Relaxed point defects in ZnIn2SnAs4 (I-42m)

Each is one defect in a periodic cell, named by the atoms that it adds and removes. Nearby atoms may have rearranged, and its site needn't be the most stable one. Unless it was free, the lattice is the bulk crystal's, which may come from another functional.

One Sn vacancy (As24In12Sn5Zn6, charge -1, atomic moments summing to 0.6 μB), relaxed in r2SCAN+rVV10:
47
Lattice="2.9777 -8.9332 -5.9819 2.9777 8.9332 -5.9819 8.9332 -2.9777 5.9819" pbc="T T T"
In 8.877 0.033 -8.969
In 5.986 -2.923 -8.938
In 5.52 2.664 -8.786
As 4.421 -4.391 -7.409
As 7.462 -1.46 -7.271
As 5.829 0.046 -6.141
Zn 8.848 2.93 -6.032
Sn 5.926 -5.959 -5.938
Zn 8.958 -2.965 -5.937
As 7.442 1.369 -4.668
As 4.546 -1.526 -4.64
As 4.424 4.415 -4.553
As 4.317 -7.464 -4.497
As 7.53 -4.417 -4.534
As 13.486 -4.341 -4.506
As 10.513 -1.656 -4.489
In 8.909 -0.135 -3.082
In 5.987 2.874 -3.057
In 9.03 -5.9 -2.96
In 5.91 -3.06 -2.976
In 3.072 -0.023 -3.049
In 12.405 -2.587 -2.719
As 7.401 -7.352 -1.468
As 4.375 -4.663 -1.512
As 10.632 -4.369 -1.511
As 1.44 -1.424 -1.508
As 10.386 1.47 -1.539
As 7.337 4.533 -1.484
As 10.488 -10.484 -1.428
As 7.34 -1.463 -1.421
As 4.521 1.429 -1.413
Sn 2.985 -2.989 -0.068
Sn 8.933 -3.022 -0.053
Sn 8.912 -8.906 -0.002
Zn 11.909 -5.885 -0.031
Zn 0.05 -0.016 -0.011
Zn 5.944 0 0.014
Sn 8.934 3.059 0.015
Zn 11.613 0.307 0.175
As 10.55 -7.408 1.409
As 7.337 -4.559 1.378
As 10.494 -1.462 1.405
As 4.484 -1.422 1.436
As 7.402 1.436 1.418
In 8.957 -5.973 2.897
In 5.965 -2.969 2.97
In 8.95 0.001 2.993

One Sn vacancy (As24In12Sn5Zn6, charge +2), relaxed in r2SCAN+rVV10:
47
Lattice="2.9777 -8.9332 -5.9819 2.9777 8.9332 -5.9819 8.9332 -2.9777 5.9819" pbc="T T T"
In 5.973 -2.946 -8.866
In 8.894 0.004 -8.884
As 4.419 -4.435 -7.388
As 7.432 -1.462 -7.239
As 5.864 0.052 -6.068
Sn 6.002 -5.974 -5.984
Zn 8.903 -3.008 -5.987
Zn 3.108 -2.92 -5.98
Zn 8.898 2.871 -5.96
As 4.406 -7.539 -4.551
As 13.534 -4.444 -4.595
As 4.588 -1.509 -4.602
As 10.341 -1.489 -4.615
As 7.421 1.378 -4.644
As 7.547 -4.438 -4.519
As 4.41 4.44 -4.51
In 3.216 -5.647 -3.264
In 11.687 -3.207 -3.279
In 8.989 -5.987 -2.98
In 6.018 -3.001 -2.966
In 8.854 -0.067 -2.984
In 3.084 -0.025 -3.033
In 5.966 2.895 -3.047
In 8.9 5.952 -3.006
As 10.488 -10.503 -1.465
As 1.452 -1.381 -1.472
As 10.439 1.432 -1.515
As 7.334 4.517 -1.471
As 7.405 -7.368 -1.424
As 4.526 -4.525 -1.351
As 10.532 -4.515 -1.38
As 7.346 -1.432 -1.358
As 4.555 1.404 -1.421
Sn 8.981 -8.922 -0.059
Sn 8.899 -2.994 0.013
Sn 2.94 -2.928 0.004
Sn 8.899 2.975 -0.038
Zn 5.915 0.004 0.06
Zn 11.592 0.325 0.277
As 10.446 -7.27 1.373
As 7.319 -4.561 1.419
As 10.511 -1.488 1.43
As 7.412 1.397 1.436
As 4.47 -1.403 1.48
In 8.916 -5.892 2.999
In 8.972 -0.023 2.988
Zn 8.936 -2.95 5.931

As in place of one Sn atom (As65In32Sn15Zn16, charge +1), relaxed in r2SCAN+rVV10:
128
Lattice="11.9109 11.9109 0 -11.9109 11.9109 0 0 11.9109 11.9637" pbc="T T T"
Zn -5.954 5.965 -0.001
Zn 0.002 5.968 -0.001
Zn 5.958 5.969 0.002
Sn -8.934 8.935 0
Sn -2.972 8.938 0
Sn 2.987 8.933 0.008
Zn -5.954 11.921 -0.001
Zn 0.004 11.924 0.012
Zn 5.959 11.929 0.002
Sn -2.981 14.896 0.006
Sn 8.937 14.886 0.004
Zn 0.004 17.877 0.001
As -1.413 4.52 1.439
As -4.525 7.378 1.428
As 1.426 7.383 1.432
As -7.386 10.489 1.439
As -1.416 10.491 1.425
As 4.543 10.494 1.425
As -10.482 13.331 1.42
As -4.525 13.332 1.432
As 1.43 13.336 1.436
As -7.37 16.448 1.423
As -1.413 16.444 1.424
As 4.54 16.443 1.419
As -4.525 19.29 1.434
As 1.428 19.304 1.449
As -1.411 22.4 1.415
As 7.403 13.331 1.453
In -2.973 5.954 2.991
In 2.987 5.962 2.984
In -5.95 8.93 2.991
In 0.002 8.934 2.993
In 5.954 8.928 2.988
In -8.941 11.936 3.004
In -2.971 11.912 2.994
In 2.978 11.904 2.994
In -11.88 14.875 3
In -5.949 14.891 2.984
In -0.004 14.883 2.995
In 5.952 14.883 2.991
In -2.977 17.858 2.987
In 2.982 17.86 2.992
In -0.028 20.851 3.008
In -2.962 23.785 3.007
As -4.4 10.357 4.547
As -10.36 16.33 4.548
As 1.556 16.308 4.548
As 7.521 16.298 4.546
As -1.563 7.517 4.556
As 1.551 10.357 4.553
As -7.501 13.47 4.559
As -1.56 13.469 4.564
As 4.394 13.467 4.558
As -4.401 16.31 4.552
As -7.514 19.426 4.561
As -1.557 19.408 4.566
As 4.388 19.435 4.556
As -4.412 22.263 4.561
As 1.478 22.344 4.625
As -1.482 25.304 4.629
Zn -8.946 14.892 5.947
Sn -0.002 5.971 5.982
Zn -2.975 8.947 5.982
Zn 2.977 8.945 5.982
Sn -5.939 11.916 5.981
Sn 0.001 11.913 5.984
Sn 5.944 11.91 5.985
Zn -2.974 14.899 5.985
Zn 2.98 14.896 5.982
Sn -5.954 17.866 5.976
Sn 0.006 17.854 5.985
Sn 5.958 17.866 5.991
Zn -2.957 20.861 5.965
Zn 2.98 20.866 6.014
As 0.003 23.825 5.982
Zn -2.969 26.799 6.009
As -1.471 22.346 7.346
As 1.488 25.306 7.333
As -1.55 10.358 7.412
As -4.39 13.47 7.409
As 1.563 13.468 7.403
As -7.521 16.298 7.415
As -1.548 16.309 7.418
As 4.403 16.311 7.414
As -10.349 19.427 7.406
As -4.382 19.432 7.41
As 1.567 19.411 7.403
As 7.52 19.426 7.404
As -7.509 22.265 7.418
As 4.425 22.271 7.413
As -4.409 25.381 7.404
As -1.553 28.238 7.412
In -0.001 8.932 8.97
In 2.974 11.91 8.971
In -5.952 14.885 8.972
In 0.008 14.882 8.972
In 5.951 14.892 8.981
In -2.977 17.859 8.975
In 2.983 17.859 8.982
In 8.927 17.87 8.981
In -5.956 20.839 8.973
In 5.967 20.838 8.982
In 0.038 20.853 8.96
In 2.967 23.789 8.961
In 8.935 23.815 8.973
In -2.968 23.851 8.961
In -0.03 26.786 8.959
In 2.973 29.775 8.97
As -1.426 13.335 10.531
As -4.537 16.443 10.545
As 1.418 16.444 10.542
As -7.383 19.287 10.533
As -1.423 19.306 10.515
As 4.532 19.292 10.535
As -10.492 22.399 10.539
As -4.522 22.401 10.524
As 7.376 22.405 10.545
As -7.384 25.243 10.532
As -1.425 25.244 10.544
As 4.514 25.243 10.515
As 1.415 28.34 10.522
As -4.538 28.358 10.544
As -1.423 31.202 10.533
As 1.418 22.403 10.554
Zn 0.001 11.92 11.953
Sn 2.985 14.895 11.962
Sn 8.932 20.841 11.962
Sn 2.975 26.798 11.962

As in place of one Sn atom (As65In32Sn15Zn16, atomic moments summing to 0.6 μB), relaxed in r2SCAN+rVV10:
128
Lattice="11.9109 11.9109 0 -11.9109 11.9109 0 0 11.9109 11.9637" pbc="T T T"
Zn 0 0.012 0
Zn 5.959 5.97 0.005
Sn 2.98 8.934 0.003
Zn 0 11.923 0
Sn -8.935 14.887 0.01
Sn -2.971 20.848 0.006
As -1.417 4.532 1.419
As -4.531 7.379 1.423
As 1.428 7.38 1.431
As -7.386 10.494 1.429
As -1.417 10.488 1.419
As 4.54 10.49 1.423
As -10.49 13.333 1.439
As -4.527 13.333 1.431
As 1.428 13.334 1.429
As 7.382 13.335 1.425
As -7.371 16.446 1.426
As -1.416 16.443 1.422
As 4.535 16.441 1.412
As -4.523 19.293 1.436
As 1.423 19.298 1.436
As -1.414 22.405 1.428
In -2.979 5.949 2.983
In -0.004 8.929 2.99
In -2.975 11.905 2.99
In 2.978 11.906 2.989
In 8.935 11.914 2.992
In -5.954 14.885 2.991
In -0.002 14.882 2.99
In 5.95 14.882 2.981
In -8.931 17.865 2.992
In -2.973 17.862 2.992
In 2.979 17.859 2.981
In -5.955 20.842 2.992
In 5.949 20.84 2.985
In 0 20.854 3.008
In 2.957 23.815 3.014
In -0.015 26.786 3.003
As -4.405 10.352 4.545
As 1.548 10.356 4.548
As -10.367 16.314 4.547
As 1.554 16.309 4.546
As 7.507 16.303 4.541
As -4.407 22.274 4.548
As -1.565 7.51 4.554
As -7.513 13.465 4.558
As -1.561 13.466 4.558
As 4.393 13.467 4.555
As -4.403 16.313 4.55
As -7.515 19.425 4.558
As -1.556 19.418 4.56
As 4.383 19.428 4.553
As 1.51 22.292 4.613
As -1.554 25.348 4.583
Sn -0.004 5.958 5.981
Zn -2.977 8.943 5.981
Zn 2.977 8.944 5.98
Sn -5.951 11.91 5.98
Sn 0 11.912 5.982
Sn 5.952 11.914 5.982
Zn -8.942 14.892 5.97
Zn -2.977 14.899 5.981
Zn 2.98 14.898 5.981
Zn 8.932 14.896 5.981
Sn -5.953 17.871 5.984
Sn 0.005 17.862 5.982
Sn 5.955 17.868 5.976
Zn -2.959 20.873 5.97
Zn 2.978 20.855 5.993
As 0.004 23.84 5.977
As -1.55 10.356 7.412
As -4.392 13.464 7.404
As 1.562 13.466 7.403
As -7.511 16.306 7.409
As -1.548 16.309 7.414
As 4.407 16.312 7.412
As -10.352 19.423 7.402
As -4.379 19.435 7.399
As 1.567 19.412 7.407
As 7.518 19.421 7.403
As -7.507 22.267 7.412
As -1.49 22.306 7.353
As 4.417 22.264 7.416
As 1.544 25.334 7.37
As -4.399 25.382 7.404
As -1.552 28.224 7.412
In -2.957 23.821 8.945
In 0.004 26.778 8.949
In 0.004 14.882 8.973
In -2.978 17.865 8.967
In 2.981 17.857 8.98
In -11.909 20.84 8.971
In -5.949 20.84 8.967
In 5.966 20.837 8.979
In 0.014 20.855 8.956
In -8.935 23.817 8.972
In 2.973 23.811 8.962
In 8.934 23.816 8.973
In -5.957 26.797 8.977
In 5.954 26.792 8.966
In -2.98 29.775 8.976
In 2.972 29.768 8.967
As -1.428 13.334 10.532
As -4.54 16.445 10.531
As 1.418 16.441 10.545
As -7.384 19.288 10.522
As -1.423 19.3 10.516
As 4.531 19.291 10.535
As -10.495 22.4 10.541
As -4.527 22.407 10.524
As 1.42 22.403 10.543
As 7.378 22.4 10.545
As -7.387 25.246 10.534
As -1.424 25.245 10.527
As 4.526 25.242 10.522
As 1.411 28.348 10.53
As -4.539 28.358 10.544
As -1.426 31.202 10.532
Sn -2.981 14.893 11.959
Zn -5.957 17.875 11.955
Zn -0.001 17.882 11.958
Sn -8.932 20.843 11.961
Sn -2.977 20.846 11.957
Zn -5.954 23.831 11.961
Zn 5.953 23.833 11.959
Sn -2.977 26.799 11.962
Sn 2.974 26.796 11.953
Zn 0.001 29.786 11.962

As in place of one Sn atom (As65In32Sn15Zn16, charge -1), relaxed in r2SCAN+rVV10:
128
Lattice="11.9109 11.9109 0 -11.9109 11.9109 0 0 11.9109 11.9637" pbc="T T T"
Sn -8.932 8.941 0.003
Sn 2.973 8.937 0
Zn -11.9 11.932 0.023
Sn -8.936 14.885 0.023
Sn 2.983 14.902 0.006
Zn -5.946 17.881 0.014
Zn 0.001 17.878 0.002
Sn -2.964 20.852 0.008
As -1.412 4.546 1.403
As -4.534 7.382 1.428
As 1.431 7.373 1.436
As -7.387 10.509 1.43
As -1.417 10.486 1.42
As 4.539 10.486 1.423
As -4.525 13.333 1.43
As 1.429 13.332 1.426
As 7.364 13.34 1.4
As -7.368 16.444 1.435
As -1.418 16.438 1.421
As 4.539 16.459 1.434
As -4.518 19.295 1.442
As 1.414 19.302 1.431
As -1.416 22.41 1.438
As -10.488 13.34 1.466
In -2.978 5.942 2.979
In -0.006 8.923 2.99
In -2.98 11.897 2.99
In 2.978 11.905 2.99
In 8.917 11.942 2.979
In -5.96 14.872 3.001
In 0.001 14.881 2.99
In 5.957 14.881 2.984
In 11.848 14.869 3.013
In -8.943 17.845 3.005
In -2.974 17.85 2.999
In 2.968 17.877 2.989
In -5.962 20.838 3
In 5.937 20.843 2.984
In 0.011 20.858 3.016
In 2.939 23.784 3.041
As 1.55 16.313 4.55
As 7.496 16.317 4.546
As -4.409 22.28 4.54
As -1.564 7.505 4.556
As -4.412 10.351 4.551
As 1.546 10.355 4.551
As -7.522 13.456 4.566
As -1.562 13.464 4.557
As 4.392 13.47 4.556
As -10.38 16.29 4.555
As -4.414 16.311 4.558
As -7.521 19.414 4.56
As -1.56 19.417 4.557
As 4.374 19.44 4.563
As 1.522 22.253 4.624
As -1.622 25.381 4.55
Zn -2.979 8.94 5.981
Zn 2.981 8.945 5.982
Sn 0.002 11.917 5.985
Sn 5.959 11.922 5.983
Zn -2.976 14.903 5.982
Zn 2.984 14.908 5.985
Zn 8.926 14.91 5.959
Sn -5.948 17.882 6.003
Sn 0.007 17.874 5.986
Sn 5.952 17.883 5.968
Zn -2.959 20.887 5.971
Zn 2.982 20.862 6
Sn 5.957 23.823 5.991
As 0.006 23.853 5.967
Zn 2.969 26.798 6.001
Sn 0.001 29.777 5.985
As -1.493 22.277 7.344
As -1.547 10.354 7.412
As -4.386 13.466 7.408
As 1.566 13.471 7.407
As -7.504 16.309 7.406
As -1.542 16.31 7.414
As 4.418 16.312 7.414
As -10.346 19.423 7.408
As -4.365 19.449 7.394
As 1.572 19.413 7.422
As 7.525 19.416 7.408
As -7.501 22.27 7.414
As 4.414 22.27 7.433
As 1.601 25.35 7.408
As -4.385 25.38 7.407
As -1.536 28.202 7.413
In -2.934 23.791 8.926
In 0.057 26.772 8.95
In -5.956 14.884 8.969
In 0.007 14.885 8.981
In 2.988 17.849 8.982
In -2.967 17.877 8.965
In -5.935 20.846 8.97
In 5.967 20.83 8.976
In -0.003 20.86 8.951
In -8.931 23.818 8.977
In 2.993 23.844 8.987
In 8.938 23.816 8.979
In -5.946 26.791 8.976
In -2.969 29.757 8.968
In 2.979 29.764 8.975
In 0.007 32.75 8.977
As -1.422 13.334 10.539
As -4.534 16.457 10.522
As -7.381 19.301 10.525
As -1.417 19.304 10.525
As 4.532 19.288 10.543
As -10.495 22.407 10.545
As -4.521 22.419 10.528
As 1.423 22.405 10.533
As 7.379 22.394 10.544
As -1.414 25.242 10.509
As -7.384 25.25 10.539
As -4.535 28.356 10.548
As -1.429 31.198 10.531
As 1.425 16.441 10.551
As 4.546 25.255 10.553
As 1.415 28.362 10.55
Sn -2.98 14.903 11.954
Zn -5.958 17.879 11.955
Zn -0.002 17.888 11.956
Sn -2.982 20.848 11.957
Zn -5.955 23.828 11.962
Zn -0.002 23.832 11.955
Zn 5.954 23.828 11.958
Sn -2.968 26.789 11.951

One Zn vacancy (As24In12Sn6Zn5, charge -2), relaxed in r2SCAN+rVV10:
47
Lattice="2.9777 -8.9332 -5.9819 2.9777 8.9332 -5.9819 8.9332 -2.9777 5.9819" pbc="T T T"
In 5.888 -2.923 -9.038
As 4.41 -4.413 -7.439
As 7.505 -1.551 -7.443
As 4.403 1.545 -7.437
Zn 8.952 -2.967 -6.009
Sn 5.954 -0.005 -5.997
Zn 2.987 2.975 -5.984
Sn 5.906 -5.994 -5.949
As 4.249 -7.655 -4.754
As 13.6 -4.264 -4.716
As 7.513 -4.404 -4.578
As 4.387 -1.56 -4.554
As 10.37 -1.552 -4.55
As 4.407 4.414 -4.553
As 7.508 1.552 -4.546
In 5.883 -8.869 -3.082
In 3.04 -6.031 -3.072
In 11.971 -3.044 -3.057
In 8.924 -5.959 -2.992
In 5.96 -2.99 -3.003
In 8.951 0.001 -2.985
In 5.95 2.988 -2.984
In 2.92 -0.073 -2.937
As 7.349 -7.385 -1.443
As 4.539 -4.564 -1.447
As 10.496 -4.529 -1.437
As 7.381 -1.429 -1.426
As 4.511 1.427 -1.44
As 10.487 1.441 -1.417
As 7.408 4.521 -1.43
As 1.342 -1.33 -1.255
As 10.604 -10.589 -1.244
Sn 8.951 -8.953 -0.054
Sn 2.976 -2.97 -0.051
Zn 11.907 -5.996 -0.011
Zn 5.98 -5.938 0.021
Sn 8.944 -2.979 0.012
Zn 5.927 0.001 -0.002
Sn 8.975 3.013 0.068
As 10.472 -7.392 1.445
As 4.532 -1.442 1.448
As 7.377 1.411 1.434
As 7.399 -4.524 1.477
As 10.489 -1.424 1.458
In 8.862 -0.059 3.05
In 9.02 -5.908 3.061
In 6.022 -2.901 3.063

One Zn vacancy (As24In12Sn6Zn5), loosely relaxed in r2SCAN+rVV10:
47
Lattice="2.9777 -8.9332 -5.9819 2.9777 8.9332 -5.9819 8.9332 -2.9777 5.9819" pbc="T T T"
In 5.868 -2.89 -9.037
As 7.486 -1.528 -7.46
As 4.413 -4.394 -7.429
As 4.405 1.53 -7.45
Sn 5.907 -5.986 -5.951
Zn 8.93 -2.964 -6.029
Sn 5.949 -0.006 -5.98
Sn 11.901 0.006 -5.975
Zn 2.991 2.979 -5.983
Zn 8.95 2.984 -5.941
Sn 5.974 5.95 -5.946
As 4.198 -7.695 -4.852
As 13.631 -4.235 -4.789
As 7.506 -4.401 -4.575
As 10.346 -1.566 -4.562
As 4.382 -1.571 -4.544
As 7.504 1.557 -4.549
As 4.389 4.405 -4.543
In 5.857 -8.844 -3.071
In 11.979 -3.047 -3.066
In 3.048 -6.053 -3.046
In 8.931 -5.943 -2.995
In 5.977 -2.98 -2.994
In 8.939 -0.009 -2.979
In 5.955 2.988 -2.972
In 2.963 -0.015 -2.941
In 11.944 3.013 -2.887
As 7.345 -7.365 -1.458
As 4.54 -4.557 -1.452
As 10.502 -4.528 -1.445
As 7.383 -1.433 -1.412
As 4.528 1.434 -1.415
As 10.469 1.425 -1.412
As 7.401 4.515 -1.423
As 10.58 -10.534 -1.267
As 1.404 -1.359 -1.293
Zn 11.903 -5.974 -0.013
Sn 8.957 -2.978 0.01
Zn 5.953 0.004 0.003
Sn 8.97 3.013 0.077
As 7.375 1.409 1.449
As 10.494 -7.372 1.459
As 7.39 -4.53 1.461
As 4.555 -1.411 1.468
As 10.498 -1.419 1.455
In 8.903 -0.03 3.046
In 6.016 -2.933 3.09

One Zn vacancy (As24In12Sn6Zn5, charge -1, atomic moments summing to 0.6 μB), loosely relaxed in r2SCAN+rVV10:
47
Lattice="2.9777 -8.9332 -5.9819 2.9777 8.9332 -5.9819 8.9332 -2.9777 5.9819" pbc="T T T"
In 5.883 -2.902 -9.036
As 4.418 -4.4 -7.431
As 7.5 -1.538 -7.446
As 4.409 1.536 -7.439
Zn 2.986 -3.001 -5.99
Zn 8.948 -2.963 -6.019
Sn 5.957 -0.005 -5.986
Zn 2.997 2.977 -5.981
Sn 5.915 -5.983 -5.947
As 4.236 -7.667 -4.793
As 13.625 -4.248 -4.756
As 7.518 -4.397 -4.573
As 10.365 -1.556 -4.553
As 4.391 -1.56 -4.539
As 7.51 1.556 -4.547
As 4.4 4.41 -4.539
In 5.877 -8.852 -3.067
In 11.983 -3.042 -3.063
In 3.048 -6.041 -3.048
In 8.935 -5.948 -2.993
In 5.977 -2.981 -2.996
In 8.948 -0.003 -2.982
In 5.959 2.988 -2.976
In 2.949 -0.026 -2.939
As 7.355 -7.371 -1.446
As 4.538 -4.548 -1.446
As 10.51 -4.528 -1.439
As 7.388 -1.428 -1.415
As 4.527 1.436 -1.42
As 10.481 1.429 -1.41
As 7.408 4.519 -1.424
As 10.598 -10.561 -1.257
As 1.385 -1.355 -1.285
Sn 8.946 -8.937 -0.017
Zn 5.975 -5.942 0.029
Sn 2.993 -2.974 0.017
Sn 8.958 -2.979 0.009
Zn 5.947 0.006 0.004
Sn 8.978 3.016 0.071
As 7.383 1.415 1.444
As 10.497 -7.377 1.456
As 7.395 -4.524 1.464
As 4.552 -1.418 1.469
As 10.496 -1.417 1.456
In 8.887 -0.04 3.049
In 8.982 -5.92 3.073
In 6.023 -2.919 3.078

One Zn vacancy (As24In12Sn6Zn5, charge +2), loosely relaxed in r2SCAN+rVV10:
47
Lattice="2.9777 -8.9332 -5.9819 2.9777 8.9332 -5.9819 8.9332 -2.9777 5.9819" pbc="T T T"
In 5.997 -3.013 -8.935
In 9.168 -0.157 -8.706
As 4.58 1.611 -7.515
As 4.448 -4.358 -7.302
As 7.476 -1.543 -7.345
Zn 3.073 2.985 -6.053
Zn 8.954 -2.997 -5.962
Zn 3.01 -2.874 -6.004
Sn 5.95 0.048 -5.915
Sn 11.956 0.005 -5.911
Zn 8.898 2.984 -5.943
Sn 5.954 5.955 -5.916
As 3.055 -8.876 -5.85
Sn 5.674 -6.014 -5.577
As 13.453 -4.432 -4.557
As 7.496 -4.376 -4.54
As 4.394 -1.507 -4.475
As 10.354 -1.535 -4.548
As 7.478 1.61 -4.482
As 4.412 4.383 -4.532
In 3.182 -5.842 -3.061
In 8.983 -5.84 -2.994
In 6.068 -2.873 -2.977
In 11.952 -2.881 -2.984
In 8.941 0.036 -2.996
In 11.882 2.97 -3.022
In 8.936 5.883 -3.001
In 3.054 0.127 -2.907
In 5.875 2.962 -2.873
As 10.534 -10.514 -1.441
As 7.479 -7.298 -1.367
As 4.628 -4.413 -1.4
As 10.536 -4.435 -1.419
As 1.404 -1.405 -1.433
As 7.411 -1.326 -1.375
As 10.529 1.413 -1.442
As 7.385 4.52 -1.402
As 4.409 1.54 -1.192
Sn 8.989 -2.883 0.008
Zn 5.98 0.105 0.012
Sn 8.934 2.926 -0.04
As 10.568 -7.335 1.411
As 7.422 -4.502 1.373
As 4.572 -1.381 1.42
As 10.584 -1.366 1.431
As 7.412 1.445 1.51
In 9.074 0.078 3.022

One Zn vacancy (As24In12Sn6Zn5, charge +1, atomic moments summing to 0.6 μB), loosely relaxed in r2SCAN+rVV10:
47
Lattice="2.9777 -8.9332 -5.9819 2.9777 8.9332 -5.9819 8.9332 -2.9777 5.9819" pbc="T T T"
In 6.05 -2.949 -8.927
As 4.545 1.599 -7.461
As 4.453 -4.328 -7.355
As 7.534 -1.454 -7.382
Zn 8.959 -2.936 -5.988
Zn 3.062 3.006 -6.038
As 3.057 -8.865 -5.87
Zn 2.981 -2.975 -5.934
Sn 5.917 -0.007 -5.916
Sn 5.83 -5.973 -5.771
As 13.458 -4.416 -4.564
As 7.532 -4.349 -4.547
As 4.384 -1.561 -4.454
As 10.37 -1.535 -4.536
As 7.497 1.578 -4.536
As 4.419 4.422 -4.547
In 3.43 -6.236 -3.067
In 5.706 -8.581 -2.983
In 8.971 -5.865 -2.972
In 8.911 0.012 -2.993
In 11.943 2.907 -3.024
In 5.93 2.975 -2.958
In 8.882 5.968 -3.007
In 6.033 -2.94 -2.94
In 11.945 -2.896 -2.949
In 3.04 0.105 -2.93
As 10.523 -10.486 -1.447
As 7.453 -7.326 -1.399
As 4.586 -4.486 -1.398
As 10.55 -4.492 -1.389
As 1.41 -1.418 -1.429
As 7.394 -1.368 -1.358
As 10.508 1.406 -1.448
As 7.371 4.541 -1.42
As 4.511 1.5 -1.292
Sn 8.928 2.946 -0.058
Zn 5.992 -5.924 0.032
Sn 8.985 -2.926 0.013
Sn 8.982 -8.9 0.068
Sn 3.028 -2.943 0.072
Zn 5.946 0.033 0.057
As 7.43 -4.495 1.444
As 10.576 -1.378 1.417
As 10.687 -7.508 1.533
As 4.422 -1.243 1.537
As 7.408 1.452 1.485
In 9.069 0.077 2.995

As in place of one Zn atom (As25In12Sn6Zn5, charge -1), relaxed in r2SCAN+rVV10:
48
Lattice="2.9777 -8.9332 -5.9819 2.9777 8.9332 -5.9819 8.9332 -2.9777 5.9819" pbc="T T T"
In 6.05 -3.031 -8.9
As 7.571 -1.466 -7.455
As 4.449 1.593 -7.427
As 4.523 -4.378 -7.284
Zn 9.075 -2.832 -6.063
Zn 3.067 -2.908 -5.955
Sn 5.969 0.006 -5.982
Sn 6.046 -5.888 -5.674
As 4.176 -7.716 -4.971
As 7.727 -4.155 -4.553
As 10.434 -1.417 -4.604
As 7.521 1.567 -4.55
As 4.406 4.369 -4.577
As 4.437 -1.492 -4.466
As 13.221 -4.657 -4.369
In 5.818 -8.856 -3.23
In 3.023 -6.101 -3.208
In 8.953 -5.839 -2.985
In 6.031 -2.963 -2.973
In 11.869 -2.876 -2.965
In 8.923 -0.011 -2.994
In 5.938 2.961 -2.981
In 11.908 2.964 -2.974
In 3.033 0.085 -2.868
As 7.262 -7.287 -1.589
As 4.586 -4.666 -1.571
As 10.365 -10.342 -1.421
As 10.525 -4.48 -1.37
As 1.546 -1.57 -1.422
As 7.403 -1.412 -1.365
As 10.459 1.413 -1.408
As 7.398 4.523 -1.445
As 4.563 1.511 -1.311
As 11.433 5.48 -0.201
Sn 8.886 -8.701 -0.08
Sn 3.082 -3.134 -0.064
Zn 5.955 -5.962 -0.026
Zn 5.907 -0.048 0.027
Zn 11.891 -0.029 -0.003
Sn 8.773 2.833 0.016
Sn 8.95 -2.969 0.069
As 10.524 -7.315 1.417
As 7.367 -4.549 1.446
As 4.49 -1.492 1.407
As 10.504 -1.406 1.508
As 7.285 1.33 1.541
In 5.967 -2.961 2.994
In 9.018 0.074 3.105

As in place of one Zn atom (As65In32Sn16Zn15, charge +3), relaxed in r2SCAN+rVV10:
128
Lattice="11.9109 11.9109 0 -11.9109 11.9109 0 0 11.9109 11.9637" pbc="T T T"
Zn -0.001 6.001 0
Zn 5.959 5.966 0.008
Sn -2.974 8.938 0.013
Zn -5.918 11.921 0.004
Zn 0.001 11.921 0.002
Zn 5.916 11.916 0.003
Sn 2.975 14.882 0.012
Zn 0.001 17.834 0
As 0.001 23.818 0.002
Sn 8.895 14.923 0.092
Sn 3.012 20.807 0.086
As -1.418 4.571 1.427
As -4.533 7.377 1.422
As 1.428 7.386 1.431
As -7.342 10.493 1.424
As -1.414 10.493 1.422
As 4.526 10.481 1.424
As -4.518 13.336 1.433
As 1.425 13.328 1.432
As 7.341 13.329 1.438
As -7.389 16.429 1.438
As -1.42 16.432 1.423
As 4.539 16.447 1.414
As 1.421 19.254 1.433
As -10.471 13.354 1.462
As -4.515 19.298 1.455
As -1.443 22.383 1.467
In 2.967 5.967 2.987
In -0.01 8.931 2.983
In 5.932 8.934 2.99
In -2.973 11.901 2.986
In 2.975 11.908 2.984
In 8.884 11.996 3.05
In -5.94 14.874 2.989
In 0.002 14.878 2.984
In 5.931 14.909 3.012
In 11.818 14.929 3.04
In -2.965 17.84 2.992
In 2.999 17.845 3.009
In 8.909 17.883 3.01
In 0.086 20.796 3.045
In 5.968 20.821 3.009
In 3.022 23.734 3.043
As -4.407 10.363 4.546
As 1.551 10.35 4.536
As -1.564 13.469 4.548
As -10.345 16.298 4.54
As 1.543 16.31 4.545
As -4.404 22.247 4.55
As -1.557 7.512 4.557
As -7.523 13.478 4.552
As 4.387 13.462 4.557
As -4.405 16.305 4.558
As 7.503 16.313 4.557
As -7.521 19.418 4.566
As -1.575 19.424 4.558
As 4.392 19.424 4.565
As 1.55 22.267 4.601
As -1.565 25.382 4.61
Sn 0 11.91 5.941
Zn -2.996 8.93 5.955
Zn 2.967 8.948 5.971
Sn 5.954 11.927 5.985
Zn -2.972 14.889 5.978
Zn 2.989 14.917 5.96
Zn 8.919 14.919 6.005
Sn -5.955 17.864 5.984
Sn 0.012 17.867 5.986
Sn 5.954 17.87 5.985
Sn 11.9 17.863 5.982
Zn 2.998 20.845 6.008
Zn -2.967 20.86 5.995
Sn -0.001 23.824 6.029
Sn 5.958 23.82 5.987
Zn 2.974 26.8 5.992
As -1.552 10.353 7.366
As -4.382 13.475 7.422
As 1.564 13.466 7.357
As -7.503 16.306 7.412
As -1.564 16.301 7.426
As 4.405 16.312 7.409
As -10.334 19.421 7.409
As -4.39 19.419 7.401
As 1.556 19.429 7.408
As 7.518 19.424 7.402
As -7.509 22.247 7.418
As -1.554 22.266 7.431
As 4.408 22.275 7.422
As -4.39 25.374 7.41
As 1.565 25.379 7.421
As -1.543 28.22 7.423
In 3.023 11.992 8.922
In 0.091 14.927 8.924
In 11.823 20.791 8.919
In 8.891 23.726 8.931
In 5.977 14.909 8.955
In 8.908 17.842 8.957
In -2.968 17.877 8.979
In 2.999 17.884 8.954
In -5.931 20.846 8.976
In 0.006 20.843 8.983
In 5.94 20.817 8.959
In -2.977 23.822 8.985
In 2.973 23.81 8.983
In -0.002 26.79 8.984
In 5.941 26.782 8.979
In 2.968 29.752 8.978
As -1.438 13.351 10.506
As -4.523 16.429 10.53
As 1.415 16.483 10.537
As -7.393 19.301 10.514
As -1.431 19.299 10.535
As 4.531 19.284 10.545
As -10.472 22.38 10.501
As -4.53 22.397 10.545
As 1.412 22.403 10.545
As 7.339 22.398 10.546
As -7.345 25.242 10.529
As -1.423 25.24 10.536
As 4.519 25.243 10.536
As 1.422 28.342 10.544
As -1.422 31.161 10.532
As -4.541 28.356 10.554
Sn 3.015 14.927 11.875
Sn 8.899 20.803 11.883
Zn -5.958 17.876 11.96
Sn 2.971 20.846 11.955
Sn -2.974 26.794 11.957
